Relaxed point defects in PoSe3Be4 (I-42m)

Each is one defect in a periodic cell, named by the atoms that it adds and removes. Nearby atoms may have rearranged, and its site needn't be the most stable one. Unless it was free, the lattice is the bulk crystal's, which may come from another functional.

One interstitial H atom (Be24HPo6Se18, charge +1), loosely relaxed in r2SCAN+rVV10:
49
Lattice="2.6631 -7.9894 -5.3131 2.6631 7.9894 -5.3131 7.9894 -2.6631 5.3131" pbc="T T T"
Se 5.314 -2.685 -7.998
Se 7.976 -0.01 -7.985
Se 5.317 2.648 -7.987
Be 4.088 -4.114 -6.742
Be 6.548 -1.266 -6.746
Be 4.06 1.226 -6.744
Se 5.313 -5.342 -5.342
Po 7.973 -2.679 -5.339
Se 5.265 -0.059 -5.35
Se 10.641 -0.014 -5.328
Se 5.313 5.306 -5.324
H 6.866 1.555 -5.188
Be 6.544 -4.112 -3.954
Be 4.092 -6.566 -3.934
Be 11.871 -4.109 -3.923
Be 4.032 -1.26 -3.914
Be 9.41 -1.257 -3.944
Be 4.068 4.073 -3.941
Be 6.423 1.096 -3.783
Se 8.001 -5.339 -2.715
Se 5.314 -2.659 -2.705
Se 10.631 -2.676 -2.679
Se 2.637 -0.018 -2.67
Se 7.986 -0.013 -2.679
Se 5.317 2.655 -2.676
Se 10.654 2.639 -2.643
Se 7.969 5.323 -2.645
Be 6.824 -6.818 -1.498
Be 3.835 -3.837 -1.49
Be 9.224 -9.228 -1.402
Be 9.214 -3.917 -1.432
Be 1.423 -1.436 -1.395
Be 6.727 -1.439 -1.42
Be 3.873 1.41 -1.417
Be 9.206 1.424 -1.401
Be 6.753 3.876 -1.401
Po 5.49 -5.169 -0.181
Po 10.633 -5.353 -0.032
Se 7.947 -2.704 -0.028
Po 5.308 -0.016 -0.019
Po 10.621 -0.031 -0.018
Se 7.983 2.65 -0.019
Po 10.642 5.315 -0.003
Be 9.209 -6.77 1.387
Be 9.193 -1.454 1.402
Be 3.883 -1.446 1.387
Be 6.77 1.403 1.367
Be 6.803 -3.851 1.541
Se 7.975 -0.02 2.64

One interstitial H atom (Be24HPo6Se18, charge -1), loosely relaxed in r2SCAN+rVV10:
49
Lattice="2.6631 -7.9894 -5.3131 2.6631 7.9894 -5.3131 7.9894 -2.6631 5.3131" pbc="T T T"
Se 5.398 -2.747 -7.965
Be 6.6 -1.272 -6.757
Be 4.108 1.208 -6.754
Be 4.163 -4.169 -6.708
Po 8.025 -2.714 -5.355
Se 5.342 -0.041 -5.363
Se 5.367 -5.378 -5.303
Po 2.707 -2.684 -5.34
Be 4.096 -6.62 -3.964
Be 9.44 -1.258 -3.964
Be 6.574 1.194 -3.958
Be 4.124 4.071 -3.961
Be 6.576 -4.113 -3.918
Be 4.11 -1.247 -3.921
Be 9.796 -6.243 -3.684
Be 11.553 -4.489 -3.688
H 10.673 -5.357 -2.945
Se 5.355 -8.024 -2.699
Se 2.689 -5.355 -2.687
Se 5.352 -2.667 -2.683
Se 10.628 -2.65 -2.668
Se 2.703 -0.019 -2.66
Se 8.003 -0.047 -2.724
Se 5.332 2.624 -2.735
Se 7.968 -5.298 -2.631
Be 9.268 1.387 -1.527
Be 6.764 3.882 -1.526
Be 9.289 -9.284 -1.403
Be 6.775 -6.786 -1.438
Be 3.92 -3.908 -1.443
Be 9.215 -3.878 -1.389
Be 1.434 -1.424 -1.405
Be 6.753 -1.418 -1.394
Be 3.958 1.389 -1.395
Se 8.019 2.632 -0.262
Se 8.022 -8.016 -0.044
Po 5.345 -5.352 -0.032
Se 2.696 -2.681 -0.046
Se 7.997 -2.665 0.002
Po 10.67 -0.013 -0.047
Po 5.435 0.063 0.041
Po 10.616 5.226 0.049
Be 3.954 -1.417 1.317
Be 9.265 -6.782 1.36
Be 6.775 -3.91 1.379
Be 9.268 -1.461 1.398
Se 8.04 -5.35 2.588
Se 5.347 -2.663 2.6
Se 8.069 -0.078 2.671

One interstitial H atom (Be24HPo6Se18, atomic moments summing to 0.6 μB), loosely relaxed in r2SCAN+rVV10:
49
Lattice="2.6631 -7.9894 -5.3131 2.6631 7.9894 -5.3131 7.9894 -2.6631 5.3131" pbc="T T T"
Se 5.326 -2.648 -7.968
Se 7.938 -0.02 -8.016
Se 5.342 2.663 -7.935
Be 4.109 -4.091 -6.724
Be 6.555 -1.222 -6.723
Be 4.104 1.221 -6.706
Se 5.333 -5.326 -5.318
Po 2.669 -2.681 -5.309
Po 7.994 -2.645 -5.315
Se 5.321 -0.016 -5.302
Po 2.673 2.665 -5.325
Se 5.31 5.314 -5.337
Se 10.634 0.004 -5.104
Be 4.073 -6.543 -3.924
Be 6.568 -4.092 -3.921
Be 11.895 -4.067 -3.923
Be 4.085 -1.235 -3.902
Be 6.569 1.22 -3.912
Be 4.084 4.107 -3.912
Be 9.389 -1.265 -3.822
Se 8.025 -5.281 -2.675
Se 5.335 -2.665 -2.668
Se 2.663 0.01 -2.654
Se 5.324 2.675 -2.683
Se 7.95 5.277 -2.696
Se 10.656 -2.688 -2.624
Se 7.97 -0.004 -2.619
Se 10.65 2.677 -2.636
H 7.992 -7.992 -2.47
Be 8.844 -8.846 -1.728
Be 7.137 -7.143 -1.735
Be 3.925 -3.902 -1.422
Be 9.224 -3.893 -1.373
Be 1.417 -1.405 -1.42
Be 6.745 -1.438 -1.393
Be 3.904 1.448 -1.423
Be 9.221 1.44 -1.397
Be 6.744 3.895 -1.418
Po 10.608 -10.587 -0.036
Po 5.369 -5.374 -0.014
Se 7.982 -2.659 0.011
Po 5.319 0.011 -0.023
Se 7.999 2.691 -0.023
Be 6.762 -3.914 1.396
Be 3.871 -1.453 1.364
Be 9.231 -1.43 1.397
Be 6.788 1.465 1.361
Be 9.255 -6.728 1.48
Se 8.034 0.028 2.62
